Relaxed structures from a DFT study of these cases:
- the reaction BuPO3H2 → O2P(OH)Bu* + H* (by O-H scission; BuPO3H2 = butylphosphonic acid) on hydroxylated monoclinic ZrO2(-111), with 4.5 bridging OH per nm²
- the reaction OH* + BuPO3H2 → O2P(OH)Bu* + H2O (BuPO3H2 = butylphosphonic acid) on hydroxylated monoclinic ZrO2(-111), with 4.5 bridging OH per nm²
- butylphosphonic acid adsorbed on hydroxylated monoclinic ZrO2(-111), with 4.5 bridging OH per nm²

They can include metastable forms and reference structures, such as a clean host or a free molecule. Learned potentials proposed many of the starting structures, and made any amorphous part.

A slab (C4H23O81PZr36), relaxed in r2SCAN+rVV10 with the first 45 atoms held:
145
Lattice="11.9703 0 0 -4.9808 11.1149 0 0 0 32.5" pbc="T T F"
H 0.136 2.003 6.001
H 6.455 5.707 6.001
H 0.808 9.414 6
H 7.439 2.71 6.131
H 1.79 6.416 6.131
H -3.862 10.115 6.135
O -0.314 2.757 6.399
O 6.005 6.461 6.4
O 0.357 10.167 6.4
O 7.946 3.331 6.665
O 2.297 7.037 6.664
O -3.355 10.739 6.665
O 10.665 0.424 7.316
O 5.014 4.129 7.315
O -0.636 7.834 7.316
O 4.15 0.677 7.63
O 8.146 0.699 7.563
Zr 9.684 2.355 7.648
O -1.501 4.382 7.631
O 2.496 4.404 7.561
Zr 4.033 6.059 7.648
O -3.154 8.109 7.562
O 4.819 8.087 7.63
Zr -1.617 9.764 7.648
Zr 3.741 2.632 8.046
Zr -1.91 6.337 8.046
Zr 4.411 10.042 8.046
Zr 6.226 0.108 8.101
Zr 0.575 3.813 8.1
Zr 6.894 7.518 8.101
O 1.75 2.014 8.175
O 8.07 5.719 8.178
O 2.42 9.424 8.178
Zr 0.501 0.4 8.405
Zr 6.821 4.106 8.405
Zr 1.17 7.811 8.405
O 5.89 2.14 8.743
O 0.24 5.845 8.743
O 6.559 9.55 8.743
O -0.659 2.231 9.026
O 5.661 5.936 9.027
O 0.01 9.641 9.027
O 8.57 3.07 9.241
O 2.919 6.775 9.241
O -2.731 10.48 9.24
O 3.8 3.004 9.99
O -1.853 6.722 9.986
O 4.465 10.431 9.996
O 6.696 0.199 10.331
O 1.035 3.895 10.31
O 7.349 7.612 10.325
O 0.243 0.319 10.544
O 6.562 4.013 10.546
O 0.912 7.726 10.549
Zr 5.57 2.023 10.846
Zr -0.089 5.735 10.842
Zr 6.21 9.458 10.88
O 4.249 0.464 11.011
O -1.408 4.172 11.006
O 4.909 7.873 11.018
Zr -0.279 2.338 11.155
Zr 6.037 6.048 11.16
Zr 0.395 9.757 11.171
Zr 8.619 3.56 11.252
Zr 2.966 7.256 11.26
Zr -2.678 10.958 11.254
O 9.745 1.742 11.425
O 4.089 5.423 11.405
O -1.554 9.134 11.416
Zr 8.462 0.146 11.627
Zr 2.779 3.861 11.581
Zr -2.881 7.575 11.581
O 1.786 1.867 11.877
O 8.091 5.586 11.873
O 2.451 9.285 11.894
O 7.311 1.991 12.134
O 1.644 5.683 12.104
O -3.995 9.415 12.114
O 4.55 2.882 12.445
O -1.117 6.576 12.442
O 5.217 10.308 12.481
O -0.189 2.872 13.17
O 6.084 6.52 13.188
O 0.438 10.252 13.195
O 8.964 3.7 13.4
O 3.324 7.321 13.377
O -2.312 11.074 13.397
O 8.095 0.047 13.748
O 2.447 3.742 13.693
O -3.211 7.461 13.684
Zr 1.551 1.762 13.996
Zr 7.827 5.507 14.017
Zr 2.187 9.172 14.017
O 0.267 0.208 14.319
Zr 7.754 2.083 14.307
O 6.593 3.883 14.306
Zr 2.122 5.782 14.317
O 0.929 7.574 14.259
Zr -3.555 9.5 14.332
Zr 4.603 3.252 14.387
Zr -1.058 6.972 14.376
Zr 5.254 10.685 14.536
O 9.842 1.616 14.708
Zr -1.352 3.585 14.695
O 4.187 5.208 14.796
Zr 4.962 7.238 14.775
O -1.462 8.924 14.772
O 6.516 8.872 14.819
Zr -0.682 10.941 14.795
O 5.842 1.485 14.875
O 0.191 5.186 14.863
O 3.972 9.096 15.049
O 3.322 1.751 15.117
O -2.339 5.471 15.114
O 0.418 2.652 15.788
O 6.706 6.282 15.772
O 1.056 9.96 15.766
O 2.985 6.818 16.032
O -2.641 10.51 16.043
O 8.633 3.092 16.135
H 0.884 3.44 16.099
H 7.21 6.94 16.265
H 1.579 10.588 16.276
H 2.532 7.575 16.42
H 1.864 0.089 16.517
H 8.159 3.836 16.528
O 5.266 10.836 16.702
H 0.253 1.753 16.966
H 9.225 2.247 17.269
O 0.114 1.129 17.77
P 10.621 0.586 17.873
O 9.625 1.764 18.089
H 6.074 8.895 18.3
H 7.505 9.726 18.878
C 6.483 9.448 19.153
H 6.858 6.693 19.302
C 5.646 10.716 19.359
H 4.607 10.463 19.589
H 8.335 7.501 19.832
C 7.306 7.269 20.116
H 11.011 0.207 20.183
C 6.513 8.543 20.377
H 5.487 8.29 20.667
H 7.339 6.627 20.996
H 6.948 9.087 21.223

A slab (C4H23O81PZr36), relaxed in r2SCAN+rVV10 with the first 45 atoms held:
145
Lattice="11.9703 0 0 -4.9808 11.1149 0 0 0 32.5" pbc="T T F"
H 0.136 2.003 6.001
H 6.455 5.707 6.001
H 0.808 9.414 6
H 7.439 2.71 6.131
H 1.79 6.416 6.131
H -3.862 10.115 6.135
O -0.314 2.757 6.399
O 6.005 6.461 6.4
O 0.357 10.167 6.4
O 7.946 3.331 6.665
O 2.297 7.037 6.664
O -3.355 10.739 6.665
O 10.665 0.424 7.316
O 5.014 4.129 7.315
O -0.636 7.834 7.316
O 4.15 0.677 7.63
O 8.146 0.699 7.563
Zr 9.684 2.355 7.648
O -1.501 4.382 7.631
O 2.496 4.404 7.561
Zr 4.033 6.059 7.648
O -3.154 8.109 7.562
O 4.819 8.087 7.63
Zr -1.617 9.764 7.648
Zr 3.741 2.632 8.046
Zr -1.91 6.337 8.046
Zr 4.411 10.042 8.046
Zr 6.226 0.108 8.101
Zr 0.575 3.813 8.1
Zr 6.894 7.518 8.101
O 1.75 2.014 8.175
O 8.07 5.719 8.178
O 2.42 9.424 8.178
Zr 0.501 0.4 8.405
Zr 6.821 4.106 8.405
Zr 1.17 7.811 8.405
O 5.89 2.14 8.743
O 0.24 5.845 8.743
O 6.559 9.55 8.743
O -0.659 2.231 9.026
O 5.661 5.936 9.027
O 0.01 9.641 9.027
O 8.57 3.07 9.241
O 2.919 6.775 9.241
O -2.731 10.48 9.24
O 3.794 3.02 9.982
O -1.858 6.698 9.994
O 4.475 10.427 9.985
O 6.677 0.189 10.307
O 1.031 3.906 10.32
O 7.358 7.597 10.326
O 0.24 0.312 10.544
O 6.568 4.026 10.545
O 0.91 7.72 10.543
Zr -0.089 5.735 10.847
Zr 5.548 2.039 10.852
Zr 6.232 9.442 10.855
O 4.248 0.462 11.031
O 4.918 7.88 11.011
O -1.401 4.165 11.053
Zr -0.268 2.335 11.165
Zr 6.039 6.041 11.176
Zr 0.387 9.745 11.162
Zr 8.623 3.54 11.274
Zr 2.971 7.269 11.25
Zr -2.682 10.96 11.255
O 9.752 1.724 11.433
O 4.092 5.448 11.411
O -1.571 9.129 11.396
Zr 8.423 0.155 11.559
Zr 2.787 3.867 11.592
Zr -2.874 7.567 11.593
O 1.794 1.871 11.862
O 8.11 5.554 11.907
O 2.449 9.293 11.869
O 7.307 1.986 12.072
O 1.658 5.708 12.12
O -4.003 9.402 12.117
O 4.531 2.923 12.428
O -1.097 6.604 12.451
O 5.207 10.304 12.452
O -0.2 2.799 13.193
O 6.112 6.562 13.198
O 0.418 10.148 13.188
O 3.33 7.402 13.388
O -2.316 11.059 13.392
O 8.984 3.615 13.498
O 8.096 0.055 13.663
O 2.438 3.741 13.697
O -3.216 7.453 13.693
Zr 1.55 1.761 14.014
Zr 7.839 5.467 14.023
Zr 2.168 9.191 14.016
O 0.242 0.177 14.245
O 6.6 3.85 14.203
Zr 7.697 2.02 14.306
Zr 2.142 5.801 14.31
O 0.943 7.582 14.333
Zr -3.564 9.486 14.334
Zr 4.573 3.255 14.413
Zr -1.065 6.972 14.394
Zr 5.243 10.728 14.393
O 5.71 1.413 14.548
O 4.181 5.262 14.69
Zr -1.238 3.599 14.772
O 0.195 5.189 14.827
Zr 4.958 7.306 14.762
O -1.482 8.912 14.813
Zr -0.7 10.955 14.768
O 6.478 8.914 14.86
O 9.749 1.576 14.957
O -2.347 5.455 15.111
O 3.976 9.217 15.113
O 3.297 1.761 15.155
O 0.46 2.516 15.727
O 6.585 6.17 15.782
O 1.079 10.043 15.756
O 3.065 6.85 16.029
O -2.686 10.548 16.019
H 1.614 10.696 16.224
H 1.847 0.191 16.413
O 7.482 2.154 16.442
H 0.925 3.055 16.374
H 5.791 4.751 16.372
H 2.614 7.596 16.441
H 7.097 6.421 16.56
O 5.543 3.827 16.674
O 10.164 3.506 16.962
H 10.059 2.561 17.134
H 9.298 3.922 17.267
P 6.855 3.185 17.385
H 5.301 0.664 17.667
O 7.794 4.283 17.773
H 4.172 1.966 17.992
C 4.986 1.383 18.434
H -1.508 10.167 18.517
C 6.151 2.31 18.781
H 2.423 0.381 18.988
H 6.969 1.75 19.245
C -1.723 10.874 19.321
H 5.835 3.068 19.503
C 4.473 0.615 19.647
H 0.298 11.101 20.04
H -2.057 10.307 20.192
H 4.226 1.328 20.441

A slab (C4H23O81PZr36), relaxed in r2SCAN+rVV10 with the first 45 atoms held:
145
Lattice="11.9703 0 0 -4.9808 11.1149 0 0 0 32.5" pbc="T T F"
H 0.136 2.003 6.001
H 6.455 5.707 6.001
H 0.808 9.414 6
H 7.439 2.71 6.131
H 1.79 6.416 6.131
H -3.862 10.115 6.135
O -0.314 2.757 6.399
O 6.005 6.461 6.4
O 0.357 10.167 6.4
O 7.946 3.331 6.665
O 2.297 7.037 6.664
O -3.355 10.739 6.665
O 10.665 0.424 7.316
O 5.014 4.129 7.315
O -0.636 7.834 7.316
O 4.15 0.677 7.63
O 8.146 0.699 7.563
Zr 9.684 2.355 7.648
O -1.501 4.382 7.631
O 2.496 4.404 7.561
Zr 4.033 6.059 7.648
O -3.154 8.109 7.562
O 4.819 8.087 7.63
Zr -1.617 9.764 7.648
Zr 3.741 2.632 8.046
Zr -1.91 6.337 8.046
Zr 4.411 10.042 8.046
Zr 6.226 0.108 8.101
Zr 0.575 3.813 8.1
Zr 6.894 7.518 8.101
O 1.75 2.014 8.175
O 8.07 5.719 8.178
O 2.42 9.424 8.178
Zr 0.501 0.4 8.405
Zr 6.821 4.106 8.405
Zr 1.17 7.811 8.405
O 5.89 2.14 8.743
O 0.24 5.845 8.743
O 6.559 9.55 8.743
O -0.659 2.231 9.026
O 5.661 5.936 9.027
O 0.01 9.641 9.027
O 8.57 3.07 9.241
O 2.919 6.775 9.241
O -2.731 10.48 9.24
O 3.805 3.015 9.981
O -1.862 6.701 9.99
O 4.466 10.428 9.997
O 6.691 0.193 10.316
O 1.029 3.91 10.31
O 7.347 7.599 10.328
O 0.239 0.314 10.549
O 6.572 4.013 10.547
O 0.906 7.722 10.538
Zr 5.574 2.022 10.843
Zr -0.096 5.737 10.844
Zr 6.207 9.455 10.883
O 4.25 0.47 11.027
O 4.917 7.871 11.029
O -1.408 4.169 11.05
Zr 0.379 9.749 11.14
Zr -0.262 2.338 11.165
Zr 6.044 6.035 11.155
Zr 8.624 3.537 11.289
Zr 2.97 7.263 11.257
Zr -2.686 10.963 11.252
O 9.758 1.727 11.448
O 4.089 5.448 11.402
O -1.578 9.131 11.386
Zr 8.455 0.143 11.613
Zr 2.783 3.873 11.568
Zr -2.887 7.567 11.587
O 1.817 1.877 11.841
O 8.093 5.557 11.905
O 2.427 9.288 11.875
O 7.311 1.97 12.129
O 1.652 5.711 12.105
O -4.008 9.405 12.116
O 4.582 2.957 12.412
O -1.111 6.615 12.441
O 5.189 10.277 12.496
O -0.148 2.844 13.162
O 6.084 6.469 13.202
O 0.38 10.136 13.171
O 3.32 7.392 13.41
O -2.33 11.071 13.385
O 8.921 3.663 13.493
O 8.124 0.004 13.736
O 2.47 3.749 13.665
O -3.246 7.456 13.686
Zr 1.557 1.785 14.002
Zr 2.078 9.198 13.982
Zr 7.829 5.452 14.057
O 0.225 0.196 14.186
Zr 2.123 5.783 14.313
O 0.92 7.592 14.349
Zr -3.604 9.49 14.316
Zr 7.711 1.991 14.379
Zr 4.601 3.218 14.365
Zr -1.088 6.991 14.378
O 5.706 1.401 14.538
Zr 5.283 10.796 14.515
O 6.63 3.811 14.571
O 4.219 5.211 14.734
O 9.807 1.697 14.797
Zr -1.231 3.626 14.751
O 0.186 5.226 14.767
Zr 4.973 7.154 14.775
O -1.515 8.926 14.811
Zr -0.738 10.954 14.776
O 6.445 8.928 14.869
O 3.309 1.776 15.148
O -2.356 5.499 15.12
O 3.878 9.044 15.212
O 0.48 2.546 15.655
O 1.048 10.103 15.715
O 6.705 6.308 15.782
O -2.738 10.568 16
H 1.564 10.868 16.047
O 2.99 6.704 16.062
H 3.998 9.474 16.094
H 7.193 6.973 16.28
H 1.775 0.184 16.418
O 7.695 1.2 16.412
H 0.749 2.851 16.524
H 2.504 7.421 16.485
O 4.76 10.837 16.671
O -1.592 3.705 16.885
H 9.853 4.48 17.104
P 8.796 0.711 17.404
H 9.984 2.805 17.468
H 2.094 9.342 17.536
O 9.526 1.84 18.097
H 3.634 8.883 18.27
H 0.87 7.307 18.357
C 2.696 9.425 18.446
C 3.007 10.893 18.727
H 7.074 0.324 18.981
H 2.407 6.708 18.979
C 1.535 7.318 19.227
C 1.934 8.746 19.579
H 3.671 10.98 19.592
H 1.037 9.332 19.805
H 1.008 6.832 20.048
H 2.544 8.754 20.488

A slab (C4H23O81PZr36), relaxed in r2SCAN+rVV10 with the first 45 atoms held:
145
Lattice="11.9703 0 0 -4.9808 11.1149 0 0 0 32.5" pbc="T T F"
H 0.136 2.003 6.001
H 6.455 5.707 6.001
H 0.808 9.414 6
H 7.439 2.71 6.131
H 1.79 6.416 6.131
H -3.862 10.115 6.135
O -0.314 2.757 6.399
O 6.005 6.461 6.4
O 0.357 10.167 6.4
O 7.946 3.331 6.665
O 2.297 7.037 6.664
O -3.355 10.739 6.665
O 10.665 0.424 7.316
O 5.014 4.129 7.315
O -0.636 7.834 7.316
O 4.15 0.677 7.63
O 8.146 0.699 7.563
Zr 9.684 2.355 7.648
O -1.501 4.382 7.631
O 2.496 4.404 7.561
Zr 4.033 6.059 7.648
O -3.154 8.109 7.562
O 4.819 8.087 7.63
Zr -1.617 9.764 7.648
Zr 3.741 2.632 8.046
Zr -1.91 6.337 8.046
Zr 4.411 10.042 8.046
Zr 6.226 0.108 8.101
Zr 0.575 3.813 8.1
Zr 6.894 7.518 8.101
O 1.75 2.014 8.175
O 8.07 5.719 8.178
O 2.42 9.424 8.178
Zr 0.501 0.4 8.405
Zr 6.821 4.106 8.405
Zr 1.17 7.811 8.405
O 5.89 2.14 8.743
O 0.24 5.845 8.743
O 6.559 9.55 8.743
O -0.659 2.231 9.026
O 5.661 5.936 9.027
O 0.01 9.641 9.027
O 8.57 3.07 9.241
O 2.919 6.775 9.241
O -2.731 10.48 9.24
O 3.788 2.996 9.992
O -1.848 6.72 9.991
O 4.469 10.416 9.987
O 6.677 0.197 10.31
O 1.031 3.895 10.328
O 7.36 7.608 10.318
O 0.25 0.311 10.546
O 6.558 4.016 10.544
O 0.909 7.724 10.544
Zr 5.556 2.03 10.843
Zr 6.233 9.439 10.846
Zr -0.101 5.744 10.869
O 4.242 0.463 11.048
O -1.403 4.17 11.032
O 4.92 7.878 11.029
Zr -0.283 2.335 11.168
Zr 6.039 6.041 11.163
Zr 0.401 9.743 11.156
Zr 8.617 3.556 11.257
Zr 2.97 7.256 11.252
Zr -2.681 10.959 11.285
O 9.734 1.733 11.391
O 4.08 5.424 11.399
O -1.553 9.144 11.441
Zr 8.429 0.163 11.579
Zr 2.765 3.86 11.593
Zr -2.857 7.559 11.588
O 1.768 1.856 11.912
O 8.101 5.58 11.878
O 2.473 9.28 11.852
O 7.296 1.991 12.107
O 1.645 5.703 12.116
O -4 9.397 12.133
O 4.537 2.894 12.443
O 5.251 10.365 12.431
O -1.104 6.603 12.475
O -0.251 2.769 13.207
O 6.064 6.466 13.174
O 0.503 10.243 13.166
O 8.967 3.642 13.384
O 3.321 7.362 13.389
O -2.382 11.07 13.487
O 8.102 0.035 13.675
O 2.41 3.753 13.689
O -3.184 7.448 13.685
Zr 7.811 5.471 14.017
Zr 2.219 9.173 14.007
Zr 1.484 1.767 14.063
Zr 7.785 2.078 14.313
O 6.581 3.874 14.317
Zr 2.072 5.794 14.319
O 0.894 7.601 14.263
Zr -3.591 9.4 14.342
Zr 4.579 3.276 14.378
Zr 5.26 10.65 14.386
Zr -1.093 7.011 14.465
O 0.313 0.111 14.581
O 6.399 8.826 14.613
Zr -0.574 11.011 14.728
O 5.845 1.494 14.805
O 9.837 1.511 14.772
Zr -1.373 3.551 14.789
O 4.154 5.211 14.8
Zr 4.951 7.237 14.771
O 0.152 5.218 14.851
O -1.522 9.106 14.851
O 3.29 1.783 15.117
O -2.358 5.45 15.077
O 3.977 9.184 15.142
O 6.7 6.338 15.725
O 1.112 9.899 15.718
O 0.366 2.638 15.78
O 8.684 3.127 16.025
O 2.967 6.854 16.018
H 7.25 7.059 16.093
H 0.866 3.306 16.262
H 8.235 3.879 16.429
H 2.541 7.629 16.4
O -3.536 8.401 16.431
H 1.524 10.463 16.379
O 4.078 0.132 16.94
O -1.2 7.391 16.903
H 3.531 0.923 17.019
H -0.434 7.97 17.045
P -2.51 8.2 17.54
H -1.33 10.501 17.503
H 7.791 5.603 17.61
H 9.449 5.165 18.002
O -1.967 9.412 18.222
C 8.542 5.628 18.404
H 6.835 3.406 18.481
H 8.479 2.859 18.789
C -3.138 7.076 18.788
C 7.638 3.404 19.223
H 7.927 7.559 19.174
C 8.032 4.826 19.598
H -2.401 7.117 19.596
H 7.17 5.345 20.031
H 7.283 2.847 20.091
H 8.802 4.807 20.376

A slab (C4H23O81PZr36), relaxed in r2SCAN+rVV10 with the first 45 atoms held:
145
Lattice="11.9703 0 0 -4.9808 11.1149 0 0 0 32.5" pbc="T T F"
H 0.136 2.003 6.001
H 6.455 5.707 6.001
H 0.808 9.414 6
H 7.439 2.71 6.131
H 1.79 6.416 6.131
H -3.862 10.115 6.135
O -0.314 2.757 6.399
O 6.005 6.461 6.4
O 0.357 10.167 6.4
O 7.946 3.331 6.665
O 2.297 7.037 6.664
O -3.355 10.739 6.665
O 10.665 0.424 7.316
O 5.014 4.129 7.315
O -0.636 7.834 7.316
O 4.15 0.677 7.63
O 8.146 0.699 7.563
Zr 9.684 2.355 7.648
O -1.501 4.382 7.631
O 2.496 4.404 7.561
Zr 4.033 6.059 7.648
O -3.154 8.109 7.562
O 4.819 8.087 7.63
Zr -1.617 9.764 7.648
Zr 3.741 2.632 8.046
Zr -1.91 6.337 8.046
Zr 4.411 10.042 8.046
Zr 6.226 0.108 8.101
Zr 0.575 3.813 8.1
Zr 6.894 7.518 8.101
O 1.75 2.014 8.175
O 8.07 5.719 8.178
O 2.42 9.424 8.178
Zr 0.501 0.4 8.405
Zr 6.821 4.106 8.405
Zr 1.17 7.811 8.405
O 5.89 2.14 8.743
O 0.24 5.845 8.743
O 6.559 9.55 8.743
O -0.659 2.231 9.026
O 5.661 5.936 9.027
O 0.01 9.641 9.027
O 8.57 3.07 9.241
O 2.919 6.775 9.241
O -2.731 10.48 9.24
O 3.797 3.012 9.982
O -1.852 6.721 9.99
O 4.469 10.439 9.994
O 6.694 0.194 10.322
O 1.031 3.898 10.305
O 7.351 7.607 10.33
O 0.242 0.317 10.541
O 6.565 4.017 10.546
O 0.914 7.73 10.549
Zr 5.567 2.022 10.838
Zr -0.091 5.739 10.845
Zr 6.206 9.459 10.891
O 4.249 0.462 11.009
O -1.409 4.173 11.01
O 4.908 7.875 11.01
Zr -0.273 2.33 11.132
Zr 6.039 6.048 11.166
Zr 0.397 9.758 11.172
Zr 8.618 3.561 11.26
Zr 2.967 7.263 11.261
Zr -2.676 10.957 11.253
O 9.754 1.746 11.447
O 4.088 5.431 11.41
O -1.552 9.132 11.419
Zr 8.468 0.143 11.62
Zr 2.774 3.867 11.572
Zr -2.879 7.57 11.586
O 1.785 1.869 11.867
O 8.098 5.579 11.886
O 2.45 9.296 11.901
O 7.305 1.987 12.111
O 1.646 5.692 12.103
O -3.989 9.409 12.11
O 4.53 2.884 12.422
O -1.113 6.574 12.455
O 5.209 10.308 12.486
O -0.174 2.895 13.146
O 6.091 6.538 13.186
O 0.441 10.247 13.201
O 8.951 3.68 13.433
O 3.33 7.348 13.381
O -2.302 11.076 13.392
O 8.126 0.079 13.749
O 2.443 3.746 13.684
O -3.205 7.456 13.696
Zr 1.562 1.753 14
Zr 7.828 5.501 14.03
Zr 2.186 9.189 14.033
O 0.238 0.22 14.208
O 6.561 3.896 14.249
Zr 7.706 2.082 14.286
Zr 2.137 5.799 14.317
O 0.931 7.588 14.266
Zr -3.574 9.502 14.317
Zr 4.572 3.263 14.358
Zr -1.06 6.977 14.392
Zr -1.263 3.596 14.646
Zr 5.25 10.737 14.574
O 5.784 1.486 14.785
O 4.18 5.224 14.783
Zr 4.97 7.273 14.769
O -1.471 8.928 14.8
O 6.501 8.889 14.785
Zr -0.682 10.948 14.793
O 9.762 1.723 14.901
O 0.21 5.2 14.858
O 3.306 1.762 15.13
O -2.327 5.43 15.121
O 3.975 9.14 15.067
O 0.411 2.584 15.77
O 6.691 6.278 15.763
O 1.072 9.998 15.766
O 3.005 6.846 16.027
O -2.711 10.541 16.016
H 0.938 3.278 16.186
H 7.201 6.87 16.326
H 1.606 10.558 16.346
H 1.784 0.137 16.449
O 7.949 2.893 16.365
H 2.555 7.595 16.434
O 5.599 10.824 16.681
H 7.246 3.422 16.753
H 8.215 2.09 17.015
H -0.494 2.005 17.123
O 8.53 0.903 17.674
P 9.999 0.568 17.798
O 10.861 1.904 17.89
H 7.077 9.789 18.668
C 5.322 10.833 19.346
H 4.659 9.963 19.362
H 0.431 0.182 19.492
C 6.78 10.409 19.52
H -3.171 8.597 20.146
H 9.983 0.379 20.158
H 6.381 8.763 20.842
C 7.026 9.648 20.817
C -3.489 9.232 20.977
H -2.832 10.104 20.992
H 6.722 10.27 21.666
H -3.328 8.677 21.902

A slab (H12O78Zr36), relaxed in r2SCAN+rVV10 with the first 45 atoms held:
126
Lattice="11.9703 0 0 -4.9808 11.1149 0 0 0 32.5" pbc="T T F"
H 0.136 2.003 6.001
H 6.455 5.707 6.001
H 0.808 9.414 6
H 7.439 2.71 6.131
H 1.79 6.416 6.131
H -3.862 10.115 6.135
O -0.314 2.757 6.399
O 6.005 6.461 6.4
O 0.357 10.167 6.4
O 7.946 3.331 6.665
O 2.297 7.037 6.664
O -3.355 10.739 6.665
O 10.665 0.424 7.316
O 5.014 4.129 7.315
O -0.636 7.834 7.316
O 4.15 0.677 7.63
O 8.146 0.699 7.563
Zr 9.684 2.355 7.648
O -1.501 4.382 7.631
O 2.496 4.404 7.561
Zr 4.033 6.059 7.648
O -3.154 8.109 7.562
O 4.819 8.087 7.63
Zr -1.617 9.764 7.648
Zr 3.741 2.632 8.046
Zr -1.91 6.337 8.046
Zr 4.411 10.042 8.046
Zr 6.226 0.108 8.101
Zr 0.575 3.813 8.1
Zr 6.894 7.518 8.101
O 1.75 2.014 8.175
O 8.07 5.719 8.178
O 2.42 9.424 8.178
Zr 0.501 0.4 8.405
Zr 6.821 4.106 8.405
Zr 1.17 7.811 8.405
O 5.89 2.14 8.743
O 0.24 5.845 8.743
O 6.559 9.55 8.743
O -0.659 2.231 9.026
O 5.661 5.936 9.027
O 0.01 9.641 9.027
O 8.57 3.07 9.241
O 2.919 6.775 9.241
O -2.731 10.48 9.24
O 3.799 3.01 9.99
O -1.863 6.697 9.99
O 4.477 10.413 9.982
O 6.679 0.198 10.309
O 1.028 3.904 10.328
O 7.355 7.596 10.324
O 0.238 0.315 10.549
O 6.571 4.021 10.546
O 0.902 7.718 10.539
Zr 5.544 2.034 10.834
Zr -0.088 5.742 10.846
Zr 6.237 9.437 10.853
O 4.246 0.466 11.02
O 4.921 7.873 11.024
O -1.4 4.166 11.059
Zr -0.275 2.336 11.202
Zr 6.039 6.04 11.179
Zr 0.379 9.744 11.165
Zr 8.635 3.566 11.273
Zr 2.97 7.259 11.257
Zr -2.688 10.966 11.259
O 9.729 1.728 11.436
O 4.091 5.432 11.407
O -1.568 9.134 11.406
Zr 8.431 0.136 11.54
Zr 2.776 3.868 11.591
Zr -2.88 7.567 11.593
O 1.803 1.876 11.86
O 8.096 5.563 11.916
O 2.437 9.273 11.858
O 7.296 1.996 12.099
O 1.655 5.705 12.112
O -4.006 9.409 12.108
O -1.11 6.609 12.434
O 5.209 10.305 12.442
O 4.582 2.918 12.451
O -0.229 2.729 13.226
O 6.077 6.502 13.213
O 0.429 10.221 13.187
O 3.344 7.372 13.392
O -2.329 11.061 13.394
O 8.957 3.64 13.498
O 8.079 0.018 13.614
O 2.446 3.749 13.674
O -3.228 7.479 13.68
Zr 1.534 1.767 14.015
Zr 2.18 9.177 14.01
Zr 7.83 5.481 14.07
Zr 7.715 2.016 14.185
O 0.224 0.176 14.266
Zr 2.125 5.791 14.321
O 0.936 7.587 14.256
Zr -3.576 9.501 14.332
Zr 4.603 3.259 14.403
Zr -1.068 6.99 14.374
Zr 5.222 10.715 14.39
O 6.623 3.838 14.461
O 5.834 1.44 14.822
O 0.19 5.223 14.826
O 4.176 5.219 14.79
Zr 4.965 7.272 14.796
O -1.483 8.935 14.806
O 6.459 8.924 14.846
Zr -0.693 10.94 14.783
Zr -1.269 3.637 14.903
O 9.582 1.525 15.003
O 3.346 1.758 15.112
O -2.35 5.523 15.092
O 3.968 9.206 15.114
O 0.514 2.541 15.713
O 6.681 6.311 15.763
O 1.053 9.961 15.755
O 3.017 6.866 16.021
O -2.686 10.564 16.022
H 1.569 10.583 16.278
H 1.84 0.201 16.418
H 7.19 6.779 16.431
H 2.563 7.613 16.427
H 0.889 2.941 16.5
O 10.123 3.53 16.804
H 10.181 2.672 17.231
